Relaxed structures from a DFT study of these cases:
- the reaction Ru(tmm)(CO)3 → Ru(tmm)(CO)2* + CO (Ru(tmm)(CO)3 = tricarbonyl(trimethylenemethane)ruthenium) on Cu2O(100) with 5.6 bridging OH per nm² (a model of copper's native oxide)
- the reaction Ru(tmm)(CO)3 → C7H5O3Ru* + H* (by C-H scission; Ru(tmm)(CO)3 = tricarbonyl(trimethylenemethane)ruthenium) on Cu2O(100) with 5.6 bridging OH per nm² (a model of copper's native oxide)
- the reaction O-H* + Ru(tmm)(CO)3 → O-Ru(CO)3(tmm·H)* (Ru(tmm)(CO)3 = tricarbonyl(trimethylenemethane)ruthenium) on Cu2O(100) with 5.6 bridging OH per nm² (a model of copper's native oxide)
- tricarbonyl(trimethylenemethane)ruthenium adsorbed on Cu2O(100) with 5.6 bridging OH per nm² (a model of copper's native oxide)

They can include metastable forms and reference structures, such as a clean host or a free molecule. Learned potentials proposed many of the starting structures, and made any amorphous part.

A slab (C7Cu64H22O43Ru), relaxed in r2SCAN+rVV10 with the first 56 atoms held:
137
Lattice="11.9648 0 0 0 11.9648 0 0 0 30" pbc="T T F"
H 2.984 0.804 6.008
H 8.967 0.816 6.012
H 5.975 3.802 6.002
H 11.955 3.81 6.005
H 2.991 6.791 6.003
H 8.97 6.787 6
H -0.001 9.783 6.015
H 5.982 9.79 6.003
O 5.976 2.989 6.521
O 11.957 2.994 6.521
O 2.989 5.976 6.522
O 8.971 5.975 6.521
O 5.98 8.975 6.521
O 11.962 8.967 6.53
O 2.984 11.954 6.526
O 8.966 11.963 6.525
Cu 1.565 0.014 7.71
Cu 4.402 0.014 7.711
Cu 7.549 0.019 7.712
Cu 10.384 0.017 7.71
Cu 1.411 3.013 7.706
Cu 4.558 3.011 7.706
Cu 7.394 3.013 7.707
Cu 10.54 3.014 7.707
Cu 1.57 6.001 7.706
Cu 4.406 5.999 7.708
Cu 7.552 5.999 7.706
Cu 10.388 6.001 7.708
Cu 1.416 8.988 7.714
Cu 4.563 8.997 7.706
Cu 7.397 8.995 7.708
Cu 10.542 8.988 7.713
O 5.975 0.001 8.656
O 2.984 2.988 8.651
O 8.967 2.99 8.653
O 5.98 5.982 8.652
O 11.962 5.983 8.652
O 2.992 8.972 8.655
O 8.968 8.971 8.656
O 11.957 11.963 8.655
Cu 2.983 1.487 9.714
Cu 5.978 1.505 9.71
Cu 8.969 1.488 9.714
Cu 11.958 1.503 9.708
Cu 2.985 4.491 9.708
Cu 5.98 4.481 9.716
Cu 8.97 4.493 9.71
Cu 11.96 4.482 9.714
Cu 2.989 7.469 9.715
Cu 5.978 7.486 9.708
Cu 8.969 7.469 9.718
Cu 11.961 7.485 9.71
Cu 2.986 10.476 9.71
Cu 5.977 10.464 9.718
Cu 8.969 10.476 9.71
Cu 11.958 10.46 9.715
O 5.991 2.99 10.79
O 11.961 2.99 10.788
O 2.974 5.977 10.786
O 8.958 5.978 10.795
O 5.993 8.971 10.789
O 11.961 8.97 10.792
O 2.983 11.962 10.791
O 8.969 11.962 10.793
Cu 1.491 2.962 11.86
Cu 4.505 2.968 11.869
Cu 7.482 2.986 11.865
Cu 10.475 2.988 11.868
Cu 1.476 5.977 11.851
Cu 4.463 5.976 11.861
Cu 7.463 5.976 11.867
Cu 10.45 5.977 11.868
Cu 1.492 8.992 11.862
Cu 4.508 8.986 11.869
Cu 7.483 8.968 11.866
Cu 10.474 8.967 11.871
Cu 1.497 11.96 11.874
Cu 4.475 11.959 11.865
Cu 7.48 11.959 11.873
Cu 10.462 11.96 11.869
O 2.998 2.935 12.916
O 8.979 2.985 12.934
O 5.958 5.978 12.927
O 11.953 5.978 12.928
O 3 9.017 12.915
O 8.978 8.968 12.937
O 5.974 11.959 12.931
O 11.963 11.961 12.936
Cu 6.034 4.382 13.84
Cu 2.932 4.525 13.822
Cu 2.933 7.426 13.821
Cu 6.033 7.573 13.841
Cu 2.999 1.39 13.903
Cu 8.994 1.41 13.878
Cu 6.02 1.565 13.88
Cu 11.952 1.566 13.888
Cu 11.948 4.406 13.878
Cu 8.966 4.561 13.878
Cu 8.966 7.391 13.88
Cu 11.951 7.551 13.878
Cu 6.02 10.388 13.881
Cu 11.954 10.391 13.887
Cu 8.994 10.544 13.879
Cu 3 10.562 13.902
O 2.801 5.976 14.946
O 6.063 2.985 15.068
O 11.874 2.988 15.059
O 8.914 5.976 15.07
O 6.064 8.968 15.07
O 11.879 8.968 15.059
O 2.957 11.958 15.11
O 8.966 11.96 15.07
H 6.925 2.979 15.506
H 6.927 8.975 15.506
H 0.676 3 15.647
H 3.512 5.977 15.604
H 9.719 5.975 15.604
H 0.684 8.959 15.642
H 3.763 11.958 15.641
H 9.781 11.96 15.587
H 5.496 5.034 16.403
H 5.521 6.881 16.382
C 5.4 5.966 16.954
O 2.079 3.684 17.228
O 2.133 8.338 17.187
C 2.692 7.448 17.642
C 2.657 4.569 17.669
C 5.762 5.976 18.338
Ru 3.681 6.004 18.414
H 5.528 3.831 18.535
H 5.582 8.131 18.487
C 5.48 7.197 19.026
C 5.45 4.779 19.053
H 5.597 4.755 20.125
C 2.807 6.03 20.115
H 5.63 7.242 20.097
O 2.324 6.042 21.151

A slab (C7Cu64H22O43Ru), relaxed in r2SCAN+rVV10 with the first 56 atoms held:
137
Lattice="11.9648 0 0 0 11.9648 0 0 0 30" pbc="T T F"
H 2.984 0.804 6.008
H 8.967 0.816 6.012
H 5.975 3.802 6.002
H 11.955 3.81 6.005
H 2.991 6.791 6.003
H 8.97 6.787 6
H -0.001 9.783 6.015
H 5.982 9.79 6.003
O 5.976 2.989 6.521
O 11.957 2.994 6.521
O 2.989 5.976 6.522
O 8.971 5.975 6.521
O 5.98 8.975 6.521
O 11.962 8.967 6.53
O 2.984 11.954 6.526
O 8.966 11.963 6.525
Cu 1.565 0.014 7.71
Cu 4.402 0.014 7.711
Cu 7.549 0.019 7.712
Cu 10.384 0.017 7.71
Cu 1.411 3.013 7.706
Cu 4.558 3.011 7.706
Cu 7.394 3.013 7.707
Cu 10.54 3.014 7.707
Cu 1.57 6.001 7.706
Cu 4.406 5.999 7.708
Cu 7.552 5.999 7.706
Cu 10.388 6.001 7.708
Cu 1.416 8.988 7.714
Cu 4.563 8.997 7.706
Cu 7.397 8.995 7.708
Cu 10.542 8.988 7.713
O 5.975 0.001 8.656
O 2.984 2.988 8.651
O 8.967 2.99 8.653
O 5.98 5.982 8.652
O 11.962 5.983 8.652
O 2.992 8.972 8.655
O 8.968 8.971 8.656
O 11.957 11.963 8.655
Cu 2.983 1.487 9.714
Cu 5.978 1.505 9.71
Cu 8.969 1.488 9.714
Cu 11.958 1.503 9.708
Cu 2.985 4.491 9.708
Cu 5.98 4.481 9.716
Cu 8.97 4.493 9.71
Cu 11.96 4.482 9.714
Cu 2.989 7.469 9.715
Cu 5.978 7.486 9.708
Cu 8.969 7.469 9.718
Cu 11.961 7.485 9.71
Cu 2.986 10.476 9.71
Cu 5.977 10.464 9.718
Cu 8.969 10.476 9.71
Cu 11.958 10.46 9.715
O 5.995 2.99 10.79
O 11.963 2.99 10.788
O 2.973 5.977 10.786
O 8.957 5.978 10.795
O -0.001 8.97 10.792
O 5.994 8.971 10.789
O 2.982 11.962 10.791
O 8.972 11.962 10.794
Cu 1.493 2.962 11.859
Cu 4.51 2.967 11.868
Cu 7.487 2.986 11.864
Cu 10.478 2.989 11.87
Cu 1.475 5.977 11.851
Cu 4.464 5.977 11.86
Cu 7.463 5.978 11.868
Cu 10.45 5.977 11.868
Cu 1.495 8.993 11.862
Cu 4.509 8.987 11.869
Cu 7.485 8.969 11.865
Cu 10.477 8.968 11.871
Cu 1.497 11.962 11.875
Cu 4.475 11.958 11.864
Cu 7.482 11.958 11.872
Cu 10.465 11.963 11.869
O -0.001 0.002 12.938
O 3.002 2.933 12.913
O 8.983 2.986 12.936
O 5.958 5.981 12.927
O 11.952 5.978 12.928
O 3.002 9.018 12.916
O 8.98 8.97 12.936
O 5.975 11.955 12.928
Cu 6.043 4.383 13.836
Cu 2.933 4.522 13.821
Cu 2.934 7.424 13.816
Cu 6.041 7.578 13.839
Cu 3.001 1.391 13.904
Cu 8.999 1.41 13.879
Cu 6.029 1.561 13.876
Cu 11.963 1.571 13.893
Cu 11.956 4.407 13.881
Cu 8.967 4.563 13.879
Cu 8.968 7.393 13.879
Cu 11.955 7.552 13.877
Cu 6.027 10.387 13.882
Cu 11.958 10.394 13.886
Cu 9 10.546 13.879
Cu 3.001 10.563 13.903
O 2.802 5.974 14.942
O 6.077 2.984 15.061
O 11.889 2.993 15.066
O 8.913 5.978 15.07
O 6.076 8.969 15.073
O 11.889 8.97 15.057
O 2.959 11.959 15.111
O 8.974 11.96 15.07
H 6.939 2.978 15.498
H 6.942 8.976 15.504
H 3.512 5.976 15.601
H 9.716 5.978 15.606
H 0.699 8.963 15.633
H 3.764 11.958 15.643
H 9.791 11.961 15.586
H 0.691 3.007 15.651
H 5.555 6.83 16.315
H 5.485 4.987 16.416
C 5.418 5.943 16.927
O 2.206 8.418 17.123
O 2.046 3.774 17.302
C 2.755 7.529 17.594
C 2.653 4.654 17.714
C 5.797 6.007 18.305
Ru 3.718 6.088 18.401
H 5.667 8.169 18.356
H 5.516 3.879 18.601
C 5.552 7.264 18.94
C 5.465 4.851 19.076
H 5.715 7.354 20.006
H 5.624 4.871 20.147
C 2.867 6.201 20.111
O 2.393 6.266 21.149

A slab (C7Cu64H22O43Ru), relaxed in r2SCAN+rVV10 with the first 56 atoms held:
137
Lattice="11.9648 0 0 0 11.9648 0 0 0 30" pbc="T T F"
H 2.984 0.804 6.008
H 8.967 0.816 6.012
H 5.975 3.802 6.002
H 11.955 3.81 6.005
H 2.991 6.791 6.003
H 8.97 6.787 6
H -0.001 9.783 6.015
H 5.982 9.79 6.003
O 5.976 2.989 6.521
O 11.957 2.994 6.521
O 2.989 5.976 6.522
O 8.971 5.975 6.521
O 5.98 8.975 6.521
O 11.962 8.967 6.53
O 2.984 11.954 6.526
O 8.966 11.963 6.525
Cu 1.565 0.014 7.71
Cu 4.402 0.014 7.711
Cu 7.549 0.019 7.712
Cu 10.384 0.017 7.71
Cu 1.411 3.013 7.706
Cu 4.558 3.011 7.706
Cu 7.394 3.013 7.707
Cu 10.54 3.014 7.707
Cu 1.57 6.001 7.706
Cu 4.406 5.999 7.708
Cu 7.552 5.999 7.706
Cu 10.388 6.001 7.708
Cu 1.416 8.988 7.714
Cu 4.563 8.997 7.706
Cu 7.397 8.995 7.708
Cu 10.542 8.988 7.713
O 5.975 0.001 8.656
O 2.984 2.988 8.651
O 8.967 2.99 8.653
O 5.98 5.982 8.652
O 11.962 5.983 8.652
O 2.992 8.972 8.655
O 8.968 8.971 8.656
O 11.957 11.963 8.655
Cu 2.983 1.487 9.714
Cu 5.978 1.505 9.71
Cu 8.969 1.488 9.714
Cu 11.958 1.503 9.708
Cu 2.985 4.491 9.708
Cu 5.98 4.481 9.716
Cu 8.97 4.493 9.71
Cu 11.96 4.482 9.714
Cu 2.989 7.469 9.715
Cu 5.978 7.486 9.708
Cu 8.969 7.469 9.718
Cu 11.961 7.485 9.71
Cu 2.986 10.476 9.71
Cu 5.977 10.464 9.718
Cu 8.969 10.476 9.71
Cu 11.958 10.46 9.715
O 0.003 2.99 10.788
O 5.938 2.99 10.791
O 2.986 5.976 10.79
O 8.965 5.978 10.791
O 0.015 8.97 10.789
O 5.983 8.97 10.789
O 2.997 11.962 10.791
O 8.971 11.961 10.794
Cu 7.438 2.962 11.849
Cu 10.457 2.964 11.836
Cu 1.513 0.012 11.874
Cu 10.47 0.001 11.862
Cu 1.471 2.988 11.894
Cu 4.459 2.988 11.885
Cu 1.497 5.966 11.868
Cu 4.471 5.969 11.874
Cu 7.466 5.973 11.857
Cu 10.468 5.981 11.853
Cu 1.51 8.97 11.86
Cu 4.499 8.963 11.87
Cu 7.477 8.988 11.858
Cu 10.494 8.99 11.868
Cu 4.485 11.958 11.874
Cu 7.48 11.954 11.872
O 0.009 0.024 12.927
O 8.95 2.93 12.891
O 5.975 5.966 12.932
O 11.961 5.971 12.928
O 3.004 8.964 12.932
O 8.984 9.019 12.91
O 5.983 11.949 12.941
O 2.966 2.988 12.96
Cu 11.838 4.379 13.847
Cu 8.953 4.536 13.785
Cu 8.96 7.43 13.819
Cu 0.06 7.577 13.826
Cu 3.004 1.414 13.899
Cu 8.962 1.376 13.876
Cu 6.012 1.557 13.888
Cu 11.86 1.583 13.891
Cu 6.021 4.396 13.885
Cu 2.95 4.559 13.903
Cu 2.973 7.392 13.881
Cu 5.984 7.536 13.883
Cu 0.052 10.413 13.866
Cu 5.991 10.379 13.894
Cu 3.022 10.538 13.878
Cu 8.97 10.562 13.898
O 8.894 5.974 14.943
O 0.091 8.986 15.042
O 6.009 2.978 15.068
O 11.732 2.995 15.085
O 2.884 5.984 15.075
O 5.927 8.953 15.065
O 2.985 11.949 15.067
O 8.927 11.958 15.108
H 10.835 2.979 15.447
H 9.657 5.976 15.54
H 0.951 8.991 15.483
H 6.821 2.972 15.591
H 3.667 5.978 15.64
H 6.696 8.933 15.648
H 3.789 11.954 15.6
H 9.739 11.95 15.628
H 11.898 5.316 16.347
H 11.572 7.124 16.512
O 8.716 3.32 16.927
C 11.613 6.148 16.985
O 8.003 7.915 17.35
C 9.132 4.241 17.476
C 8.687 7.079 17.728
H 0.126 3.913 18.338
Ru 9.889 5.735 18.383
C 11.944 6.073 18.374
H 11.391 8.136 18.74
C 11.835 4.77 18.95
C 11.444 7.145 19.175
H 0.003 4.656 20.018
C 9.003 5.447 20.055
H 11.565 7.098 20.25
O 8.509 5.277 21.072

A slab (C7Cu64H22O43Ru), relaxed in r2SCAN+rVV10 with the first 56 atoms held:
137
Lattice="11.9648 0 0 0 11.9648 0 0 0 30" pbc="T T F"
H 2.984 0.804 6.008
H 8.967 0.816 6.012
H 5.975 3.802 6.002
H 11.955 3.81 6.005
H 2.991 6.791 6.003
H 8.97 6.787 6
H -0.001 9.783 6.015
H 5.982 9.79 6.003
O 5.976 2.989 6.521
O 11.957 2.994 6.521
O 2.989 5.976 6.522
O 8.971 5.975 6.521
O 5.98 8.975 6.521
O 11.962 8.967 6.53
O 2.984 11.954 6.526
O 8.966 11.963 6.525
Cu 1.565 0.014 7.71
Cu 4.402 0.014 7.711
Cu 7.549 0.019 7.712
Cu 10.384 0.017 7.71
Cu 1.411 3.013 7.706
Cu 4.558 3.011 7.706
Cu 7.394 3.013 7.707
Cu 10.54 3.014 7.707
Cu 1.57 6.001 7.706
Cu 4.406 5.999 7.708
Cu 7.552 5.999 7.706
Cu 10.388 6.001 7.708
Cu 1.416 8.988 7.714
Cu 4.563 8.997 7.706
Cu 7.397 8.995 7.708
Cu 10.542 8.988 7.713
O 5.975 0.001 8.656
O 2.984 2.988 8.651
O 8.967 2.99 8.653
O 5.98 5.982 8.652
O 11.962 5.983 8.652
O 2.992 8.972 8.655
O 8.968 8.971 8.656
O 11.957 11.963 8.655
Cu 2.983 1.487 9.714
Cu 5.978 1.505 9.71
Cu 8.969 1.488 9.714
Cu 11.958 1.503 9.708
Cu 2.985 4.491 9.708
Cu 5.98 4.481 9.716
Cu 8.97 4.493 9.71
Cu 11.96 4.482 9.714
Cu 2.989 7.469 9.715
Cu 5.978 7.486 9.708
Cu 8.969 7.469 9.718
Cu 11.961 7.485 9.71
Cu 2.986 10.476 9.71
Cu 5.977 10.464 9.718
Cu 8.969 10.476 9.71
Cu 11.958 10.46 9.715
O 5.986 2.99 10.795
O 11.95 2.99 10.79
O 2.976 5.978 10.79
O 8.983 5.978 10.789
O 5.978 8.97 10.786
O 11.955 8.97 10.794
O 2.971 11.962 10.791
O 8.991 11.961 10.789
Cu 4.476 0.034 11.845
Cu 4.472 8.97 11.839
Cu 1.491 0.004 11.88
Cu 7.501 0.021 11.86
Cu 1.478 3.002 11.863
Cu 4.489 2.997 11.866
Cu 7.479 2.975 11.873
Cu 10.47 2.975 11.881
Cu 4.476 5.943 11.855
Cu 7.493 5.94 11.859
Cu 1.491 5.978 11.874
Cu 10.464 5.981 11.876
Cu 1.49 8.974 11.86
Cu 7.474 8.973 11.856
Cu 10.47 8.972 11.879
Cu 10.467 11.958 11.882
O 5.988 0.065 12.895
O 2.982 3.017 12.921
O 8.974 2.954 12.949
O 5.987 5.886 12.905
O 11.958 5.977 12.943
O 2.991 8.983 12.924
O 8.964 8.981 12.931
O 11.961 0.006 12.951
Cu 8.942 7.388 13.849
Cu 5.944 7.479 13.804
Cu 5.919 10.415 13.761
Cu 3 1.442 13.862
Cu 8.975 1.388 13.91
Cu 0.023 1.578 13.897
Cu 5.994 1.595 13.906
Cu 0.009 4.406 13.892
Cu 5.986 4.354 13.912
Cu 8.975 4.534 13.885
Cu 3.008 4.576 13.892
Cu 3.011 7.404 13.871
Cu 0.078 7.552 13.88
Cu 0.086 10.397 13.887
Cu 3.038 10.566 13.863
Cu 8.959 10.554 13.88
O 5.775 8.957 14.88
O 8.913 5.971 15.043
O 3.024 0.025 15.051
O 5.947 2.97 15.138
O 11.959 2.994 15.084
O 2.968 5.996 15.07
O 0.134 8.973 15.058
O 8.955 11.941 15.114
H 3.858 0.068 15.536
H 0.98 8.965 15.524
H 0.81 3.002 15.6
H 3.753 6.011 15.632
H 9.714 6.001 15.581
H 6.434 9.011 15.585
H 9.802 11.926 15.581
H 6.76 2.977 15.659
H 6.779 11.415 16.429
O 9.443 8.719 16.684
H 5.095 10.734 16.783
C 6.085 10.984 17.146
C 8.498 8.918 17.298
O 5.137 7.04 17.44
C 5.832 7.883 17.782
H 8.336 11.811 18.276
Ru 6.965 9.313 18.374
C 6.257 11.266 18.536
C 7.617 11.377 18.96
H 4.389 10.315 19.093
C 5.399 10.535 19.415
C 7.606 8.421 19.94
H 7.829 11.485 20.017
H 5.552 10.619 20.483
O 7.98 7.927 20.9

A slab (C7Cu64H22O43Ru), relaxed in r2SCAN+rVV10 with the first 56 atoms held:
137
Lattice="11.9648 0 0 0 11.9648 0 0 0 30" pbc="T T F"
H 2.984 0.804 6.008
H 8.967 0.816 6.012
H 5.975 3.802 6.002
H 11.955 3.81 6.005
H 2.991 6.791 6.003
H 8.97 6.787 6
H -0.001 9.783 6.015
H 5.982 9.79 6.003
O 5.976 2.989 6.521
O 11.957 2.994 6.521
O 2.989 5.976 6.522
O 8.971 5.975 6.521
O 5.98 8.975 6.521
O 11.962 8.967 6.53
O 2.984 11.954 6.526
O 8.966 11.963 6.525
Cu 1.565 0.014 7.71
Cu 4.402 0.014 7.711
Cu 7.549 0.019 7.712
Cu 10.384 0.017 7.71
Cu 1.411 3.013 7.706
Cu 4.558 3.011 7.706
Cu 7.394 3.013 7.707
Cu 10.54 3.014 7.707
Cu 1.57 6.001 7.706
Cu 4.406 5.999 7.708
Cu 7.552 5.999 7.706
Cu 10.388 6.001 7.708
Cu 1.416 8.988 7.714
Cu 4.563 8.997 7.706
Cu 7.397 8.995 7.708
Cu 10.542 8.988 7.713
O 5.975 0.001 8.656
O 2.984 2.988 8.651
O 8.967 2.99 8.653
O 5.98 5.982 8.652
O 11.962 5.983 8.652
O 2.992 8.972 8.655
O 8.968 8.971 8.656
O 11.957 11.963 8.655
Cu 2.983 1.487 9.714
Cu 5.978 1.505 9.71
Cu 8.969 1.488 9.714
Cu 11.958 1.503 9.708
Cu 2.985 4.491 9.708
Cu 5.98 4.481 9.716
Cu 8.97 4.493 9.71
Cu 11.96 4.482 9.714
Cu 2.989 7.469 9.715
Cu 5.978 7.486 9.708
Cu 8.969 7.469 9.718
Cu 11.961 7.485 9.71
Cu 2.986 10.476 9.71
Cu 5.977 10.464 9.718
Cu 8.969 10.476 9.71
Cu 11.958 10.46 9.715
O 0.017 2.99 10.787
O 5.981 2.99 10.791
O 2.973 5.977 10.793
O 8.938 5.978 10.79
O 0.017 8.97 10.791
O 5.981 8.97 10.79
O 2.987 11.962 10.793
O 8.968 11.962 10.789
Cu 1.51 2.984 11.863
Cu 4.498 2.993 11.875
Cu 7.477 2.963 11.861
Cu 10.496 2.968 11.866
Cu 1.469 5.977 11.854
Cu 4.454 5.976 11.882
Cu 7.439 5.976 11.857
Cu 10.432 5.977 11.859
Cu 1.511 8.969 11.865
Cu 4.499 8.961 11.875
Cu 7.476 8.991 11.861
Cu 10.494 8.987 11.868
Cu 1.499 11.96 11.874
Cu 4.482 11.958 11.865
Cu 7.482 11.959 11.869
Cu 10.46 11.96 11.86
O 8.988 2.935 12.911
O 3.003 2.988 12.94
O 5.953 5.977 12.941
O 11.929 5.977 12.921
O 3.004 8.964 12.941
O 8.986 9.019 12.913
O 5.983 11.957 12.929
O 11.956 11.959 12.927
Cu 0.06 4.374 13.826
Cu 8.918 4.526 13.814
Cu 8.916 7.429 13.817
Cu 0.061 7.58 13.827
Cu 3.021 1.41 13.88
Cu 8.99 1.392 13.901
Cu 0.031 1.568 13.873
Cu 5.984 1.557 13.886
Cu 5.967 4.403 13.887
Cu 2.936 4.56 13.89
Cu 2.937 7.392 13.891
Cu 5.965 7.549 13.889
Cu 0.032 10.387 13.873
Cu 5.984 10.393 13.889
Cu 3.021 10.542 13.88
Cu 8.989 10.562 13.903
O 8.797 5.976 14.941
O 0.096 2.983 15.068
O 5.909 2.977 15.056
O 2.91 5.976 15.079
O 0.096 8.971 15.068
O 5.904 8.974 15.059
O 2.988 11.959 15.069
O 8.953 11.96 15.109
H 0.97 2.953 15.481
H 0.968 9.001 15.484
H 6.674 2.991 15.645
H 2.082 5.976 15.576
H 9.519 5.976 15.587
H 3.8 11.959 15.59
H 9.761 11.96 15.637
H 6.665 8.956 15.653
H 11.545 5.069 16.322
H 11.519 6.921 16.355
C 11.446 5.984 16.901
O 8.172 3.607 17.177
O 8.108 8.252 17.24
C 8.744 4.493 17.623
C 8.703 7.371 17.665
C 11.828 5.965 18.281
H 11.652 3.81 18.415
Ru 9.75 5.935 18.384
H 11.596 8.11 18.491
C 11.559 4.739 18.963
C 11.525 7.159 19.006
H 11.724 4.687 20.032
C 8.897 5.896 20.094
H 11.688 7.177 20.076
O 8.421 5.873 21.133

A slab (C7Cu64H22O43Ru), relaxed in r2SCAN+rVV10 with the first 56 atoms held:
137
Lattice="11.9648 0 0 0 11.9648 0 0 0 30" pbc="T T F"
H 2.984 0.804 6.008
H 8.967 0.816 6.012
H 5.975 3.802 6.002
H 11.955 3.81 6.005
H 2.991 6.791 6.003
H 8.97 6.787 6
H -0.001 9.783 6.015
H 5.982 9.79 6.003
O 5.976 2.989 6.521
O 11.957 2.994 6.521
O 2.989 5.976 6.522
O 8.971 5.975 6.521
O 5.98 8.975 6.521
O 11.962 8.967 6.53
O 2.984 11.954 6.526
O 8.966 11.963 6.525
Cu 1.565 0.014 7.71
Cu 4.402 0.014 7.711
Cu 7.549 0.019 7.712
Cu 10.384 0.017 7.71
Cu 1.411 3.013 7.706
Cu 4.558 3.011 7.706
Cu 7.394 3.013 7.707
Cu 10.54 3.014 7.707
Cu 1.57 6.001 7.706
Cu 4.406 5.999 7.708
Cu 7.552 5.999 7.706
Cu 10.388 6.001 7.708
Cu 1.416 8.988 7.714
Cu 4.563 8.997 7.706
Cu 7.397 8.995 7.708
Cu 10.542 8.988 7.713
O 5.975 0.001 8.656
O 2.984 2.988 8.651
O 8.967 2.99 8.653
O 5.98 5.982 8.652
O 11.962 5.983 8.652
O 2.992 8.972 8.655
O 8.968 8.971 8.656
O 11.957 11.963 8.655
Cu 2.983 1.487 9.714
Cu 5.978 1.505 9.71
Cu 8.969 1.488 9.714
Cu 11.958 1.503 9.708
Cu 2.985 4.491 9.708
Cu 5.98 4.481 9.716
Cu 8.97 4.493 9.71
Cu 11.96 4.482 9.714
Cu 2.989 7.469 9.715
Cu 5.978 7.486 9.708
Cu 8.969 7.469 9.718
Cu 11.961 7.485 9.71
Cu 2.986 10.476 9.71
Cu 5.977 10.464 9.718
Cu 8.969 10.476 9.71
Cu 11.958 10.46 9.715
O 0.004 2.99 10.792
O 5.969 2.99 10.793
O 3.008 5.978 10.787
O 8.96 5.977 10.792
O 5.976 8.971 10.792
O 11.961 8.971 10.788
O 3 11.961 10.788
O 8.955 11.961 10.791
Cu 10.464 5.938 11.848
Cu 10.456 8.968 11.842
Cu 1.509 0.036 11.857
Cu 10.455 0.033 11.854
Cu 1.497 2.999 11.871
Cu 4.488 2.999 11.883
Cu 7.463 2.974 11.865
Cu 10.474 2.979 11.865
Cu 1.52 5.95 11.86
Cu 4.487 5.977 11.877
Cu 7.478 5.967 11.877
Cu 1.494 8.964 11.854
Cu 4.491 8.965 11.878
Cu 7.475 8.963 11.859
Cu 4.48 11.957 11.876
Cu 7.47 11.96 11.876
O 0.003 0.093 12.902
O 2.991 3.022 12.949
O 8.968 2.962 12.922
O 0.009 5.905 12.899
O 5.981 5.964 12.946
O 2.984 8.958 12.929
O 8.974 8.955 12.926
O 5.973 11.962 12.945
Cu 11.914 7.52 13.764
Cu 11.938 10.462 13.796
Cu 2.956 10.55 13.848
Cu 2.99 1.441 13.884
Cu 8.992 1.402 13.89
Cu 0.01 1.623 13.914
Cu 5.992 1.569 13.892
Cu 0.022 4.378 13.912
Cu 6.008 4.395 13.897
Cu 8.991 4.536 13.866
Cu 2.997 4.589 13.909
Cu 2.987 7.39 13.885
Cu 9.029 7.373 13.866
Cu 6.067 7.538 13.883
Cu 6.06 10.385 13.879
Cu 8.995 10.535 13.87
O 11.783 8.984 14.875
O 2.925 0.003 15.041
O 5.98 2.982 15.086
O 11.942 3.003 15.145
O 2.986 6 15.115
O 9.019 5.952 15.056
O 6.114 8.962 15.053
O 8.953 11.945 15.065
H 9.854 5.91 15.539
H 6.959 8.969 15.521
H 6.797 2.973 15.599
H 3.832 6.011 15.58
H 0.486 8.937 15.573
H 3.725 11.936 15.58
H 9.739 11.93 15.627
H 0.792 2.995 15.662
H 0.891 6.587 16.527
H 11.155 7.264 16.789
O 3.517 9.339 16.76
C 0.169 7.042 17.199
C 2.553 9.148 17.345
O 11.144 11.007 17.321
C 11.832 10.176 17.707
Ru 0.988 8.777 18.385
H 2.383 6.287 18.457
C 0.29 6.825 18.606
H 10.359 7.781 19.047
C 1.633 6.746 19.089
C 11.358 7.586 19.418
C 1.567 9.743 19.93
H 1.802 6.689 20.157
H 11.469 7.55 20.494
O 1.905 10.287 20.877
